Relaxed surfaces of Nd5NSe4 (C2/m)

Miller indices refer to the conventional cell with roughly a = 7.1 Å, b = 20.1 Å, c = 7.1 Å, beta = 109.0°. A slab's termination, or an adsorbate's site, needn't be the most stable one. Unless it was free, the lattice is the bulk crystal's, which may come from another functional.

A (10-1) slab (8 N, 40 Nd and 32 Se atoms), relaxed in PBEsol:
80
Lattice="8.2251 0 0 0 20.0788 0 0 0 24.7325" pbc="T T F"
Se 2.023 0 7.643
Se 6.164 0 7.617
Se 6.155 4.145 7.69
Se 6.155 15.934 7.69
Se 2.048 4.208 7.777
Se 2.048 15.871 7.777
Nd 4.079 2.09 8.031
Nd 4.079 17.988 8.031
Se 2.055 8.184 8.132
Se 2.055 11.895 8.132
Nd 8.22 2.063 8.266
Nd 8.009 6.332 8.281
Nd 4.361 6.399 8.269
Nd 4.361 13.68 8.269
Nd 8.009 13.746 8.281
Nd 8.22 18.016 8.266
N 6.143 8.145 8.437
Nd 4.46 10.039 8.415
Nd 7.839 10.039 8.397
N 6.143 11.934 8.437
Nd 6.503 0 10.643
Nd 1.703 0 10.673
N 8.217 1.998 10.735
Nd 1.82 3.751 10.738
Nd 6.357 3.802 10.725
Nd 1.82 16.328 10.738
Nd 6.357 16.277 10.725
N 8.217 18.081 10.735
Se 4.108 1.877 10.81
Se 4.108 18.202 10.81
Se 4.089 5.879 11.041
Nd 6.166 8.015 10.951
Nd 6.166 12.064 10.951
Se 4.089 14.2 11.041
Se 0.027 6.004 11.074
Se 0.027 14.075 11.074
Se 0.026 10.039 11.177
Se 4.122 10.039 11.211
Nd 2.089 8.039 11.43
Nd 2.089 12.04 11.43
Nd 8.193 2.001 13.302
Nd 8.193 18.078 13.302
Se 6.161 0 13.521
Se 2.031 0 13.556
Se 2.031 4.035 13.658
Se 6.194 4.16 13.691
Se 6.194 15.919 13.691
Se 2.031 16.043 13.658
Nd 4.117 2.024 13.782
Nd 4.117 18.055 13.782
Se 6.175 8.162 13.923
Se 6.175 11.916 13.923
Nd 3.925 6.237 14.007
Nd 0.238 6.289 13.995
N 2.066 8.042 13.997
N 2.066 12.037 13.997
Nd 0.238 13.79 13.995
Nd 3.925 13.841 14.007
Nd 0.355 10.039 14.059
Nd 3.779 10.039 14.089
Nd 2.444 0 16.335
Nd 5.823 0 16.317
N 4.14 1.895 16.295
N 4.14 18.184 16.295
Nd 5.922 3.641 16.463
Nd 2.273 3.707 16.451
Nd 2.063 7.976 16.467
Nd 2.063 12.103 16.467
Nd 2.273 16.372 16.451
Nd 5.922 16.438 16.463
Se 0.002 1.855 16.6
Se 0.002 18.224 16.6
Nd 6.204 7.949 16.701
Nd 6.204 12.13 16.701
Se 0.01 5.832 16.955
Se 4.128 5.895 17.042
Se 0.01 14.247 16.955
Se 4.128 14.184 17.042
Se 0.035 10.039 17.09
Se 4.118 10.039 17.116

A (151) slab (8 N, 40 Nd and 32 Se atoms), relaxed in PBEsol:
80
Lattice="11.5249 0 0 2.886 14.37 0 0 0 24.8066" pbc="T T F"
Se 5.753 1.781 7.762
Se 11.534 1.791 7.752
Se 2.895 4.588 7.845
Se 11.488 7.541 7.775
Se 2.897 10.418 7.842
Se 8.628 10.365 7.892
Se 5.772 7.578 8.059
Se 11.527 13.349 8.09
Nd 8.635 2.074 8.234
Nd 11.204 4.663 8.209
Nd 2.847 7.475 8.248
Nd 3.206 13.308 8.212
Nd 8.331 13.295 8.222
Nd 6.06 4.647 8.268
Nd 8.648 7.222 8.299
Nd 5.771 10.756 8.276
Nd 2.89 1.589 8.417
N 8.65 4.594 8.375
N 5.78 13.169 8.38
Nd 11.522 10.457 8.51
Nd 5.506 1.752 10.819
Nd 11.804 1.777 10.813
Nd 2.881 4.249 10.828
Nd 8.634 4.614 10.848
Nd 5.769 13.539 10.821
N 2.873 1.725 10.89
Nd 11.523 7.824 10.852
Nd 2.586 10.334 10.901
Nd 8.931 10.375 10.926
Se 8.664 1.65 11.01
Se 11.543 4.736 10.99
Se 5.757 10.446 11.045
N 11.521 10.439 10.955
Se 2.886 13.237 10.99
Se 8.659 13.252 11.011
Se 5.739 4.631 11.063
Se 2.885 7.365 11.05
Se 8.654 7.505 11.098
Nd 11.538 12.997 11.223
Nd 5.776 7.503 11.373
Nd 2.878 1.666 13.434
Nd 11.527 10.543 13.584
Se 11.526 1.665 13.708
Se 2.915 4.538 13.743
Se 5.769 1.804 13.756
Se 8.636 4.434 13.817
Se 11.515 7.519 13.797
Se 2.881 10.288 13.795
Se 8.655 10.303 13.817
Se 5.783 13.094 13.762
N 5.781 7.444 13.916
N 11.544 13.1 13.852
Nd 8.955 13.205 13.905
Nd 14.134 13.164 13.881
Nd 8.656 1.345 13.955
Nd 11.545 4.555 13.959
Nd 5.773 4.92 13.979
Nd 3.148 7.417 13.988
Nd 8.375 7.392 13.994
Nd 5.771 10 13.986
Nd 11.544 13.082 16.297
N 11.529 4.575 16.432
Nd 5.764 7.581 16.39
N 5.76 10.371 16.427
Nd 11.531 1.948 16.507
Nd 2.594 4.522 16.539
Nd 5.769 12.783 16.53
Nd 5.807 1.694 16.559
Nd 8.975 4.507 16.598
Nd 11.544 7.095 16.573
Nd 3.209 10.244 16.585
Nd 8.335 10.232 16.595
Se 2.882 1.591 16.747
Se 11.538 10.191 16.717
Se 2.912 13.174 16.915
Se 8.691 1.629 17.031
Se 5.759 4.582 16.961
Se 2.902 7.388 17.045
Se 8.643 13.121 16.964
Se 8.645 7.379 17.054

A (11-1) slab (8 N, 40 Nd and 32 Se atoms), relaxed in PBEsol:
80
Lattice="10.6454 0 0 3.1796 16.14 0 0 0 26.6121" pbc="T T F"
Nd 0.787 1.446 7.971
Nd 3.354 14.495 8.003
Se 2.665 3.561 8.261
Se 4.269 11.823 8.278
N 5.238 15.755 8.647
Nd 4.79 5.51 8.903
Nd 5.514 9.244 8.917
Nd 4.032 1.072 9.043
N 4.03 7.6 9.006
Se 7.362 6.938 9.135
Nd 6.5 13.585 9.083
Se 9.026 14.956 9.124
Se 6.492 2.926 9.211
Se 8.059 10.978 9.267
Nd 8.012 0.541 9.925
Nd 9.495 8.613 10.164
Nd 8.66 4.617 10.372
Se 11.079 6.184 10.37
Se 11.859 10.256 10.388
Nd 10.23 12.61 10.404
Se 10.273 2.221 10.473
Se 12.649 14.231 10.499
Nd 2.77 7.86 10.855
Nd 4.36 15.934 11.081
Nd 1.81 3.815 11.37
Nd 3.393 11.876 11.393
Se 4.213 5.437 11.671
Se 5.136 9.483 11.725
Se 3.56 1.428 11.775
Se 5.779 13.516 11.776
Nd 6.04 3.22 12.194
Nd 6.727 6.84 12.217
Nd 7.581 11.312 12.237
Nd 8.304 14.934 12.184
Se 7.352 0.64 12.728
N 8.036 4.719 12.739
N 9.605 12.752 12.763
Se 8.865 8.742 12.894
Nd 9.541 2.678 13.294
Nd 10.204 6.056 13.278
Nd 11.146 10.693 13.334
Nd 11.809 14.071 13.318
Se 1.84 8.008 13.718
N 1.099 3.998 13.849
N 2.669 12.03 13.873
Se 3.353 16.109 13.884
Nd 2.401 1.815 14.428
Nd 3.124 5.437 14.375
Nd 3.978 9.909 14.395
Nd 4.665 13.529 14.419
Se 4.926 3.234 14.836
Se 7.145 15.321 14.837
Se 5.568 7.266 14.887
Se 6.492 11.312 14.941
Nd 7.312 4.873 15.219
Nd 8.895 12.935 15.242
Nd 6.345 0.815 15.531
Nd 7.935 8.889 15.757
Se 8.702 2.518 16.114
Se 11.077 14.529 16.139
Nd 11.12 4.14 16.208
Se 9.492 6.494 16.224
Se 10.271 10.566 16.242
Nd 12.69 12.132 16.24
Nd 11.855 8.136 16.448
Nd 10.159 0.068 16.687
Se 2.646 5.772 17.345
Se 4.213 13.823 17.401
Se 1.678 1.793 17.488
Nd 4.205 3.164 17.529
Se 3.343 9.811 17.477
N 6.675 9.149 17.606
Nd 6.673 15.678 17.569
Nd 5.191 7.505 17.695
Nd 5.915 11.239 17.709
N 5.467 0.994 17.965
Se 6.436 4.927 18.334
Se 8.04 13.188 18.351
Nd 7.351 2.255 18.609
Nd 9.918 15.303 18.641

A (131) slab (6 N, 30 Nd and 24 Se atoms), relaxed in PBEsol:
60
Lattice="11.5249 0 0 -2.8783 11.7832 0 0 0 25.9586" pbc="T T F"
Se 5.717 1.202 7.823
Se -0.004 1.164 7.956
Nd 8.628 1.001 8.237
Nd 2.854 0.67 8.274
Se 5.746 10.044 8.6
Nd 8.818 10.238 8.999
Nd 2.668 10.284 8.957
N 0.002 10.25 9.076
Se 2.886 7.441 9.248
Se 8.614 7.377 9.207
Nd -0.018 7.823 9.57
Nd 5.762 7.343 9.943
Se -0.019 4.793 10.046
Nd 3.154 4.809 10.292
Nd 8.328 4.755 10.287
N 5.757 4.813 10.466
Nd 5.749 2.406 10.622
Se 2.887 1.975 10.796
Se 8.633 1.839 10.909
Nd 0.015 2.093 11.153
Nd -0.027 10.918 11.473
Nd 5.745 10.558 11.57
Se 2.889 11.109 11.595
Se 8.605 10.997 11.67
Nd 8.389 8.147 12.228
N 5.746 8.11 12.307
Nd 3.126 8.195 12.28
Se 0.01 8.103 12.375
Nd 5.766 5.616 12.857
Se 2.886 5.383 12.979
Se 8.648 5.383 12.979
Nd 0.006 5.149 13.101
Se 5.762 2.662 13.583
Nd 2.646 2.57 13.679
Nd 8.908 2.618 13.73
N 0.026 2.655 13.652
Se 5.813 11.551 14.288
Nd 0.027 0.207 14.389
Se 0.005 11.44 14.363
Nd 2.921 11.63 14.486
Nd 5.757 8.672 14.806
Se 8.664 8.926 15.049
Se 2.885 8.79 15.163
Nd 0.023 8.359 15.336
N 0.015 5.952 15.492
Nd 2.618 5.956 15.666
Nd 8.969 6.01 15.672
Se 5.792 5.972 15.913
Nd 0.01 3.422 16.015
Nd 5.79 2.943 16.388
Se 2.886 3.324 16.711
Se 8.683 3.388 16.752
N 5.77 0.515 16.882
Nd 3.104 0.481 17.002
Nd 8.479 0.527 16.96
Se 0.026 0.721 17.359
Nd 8.669 9.764 17.721
Nd 2.918 10.095 17.684
Se 5.776 9.601 18.002
Se 0.055 9.563 18.135
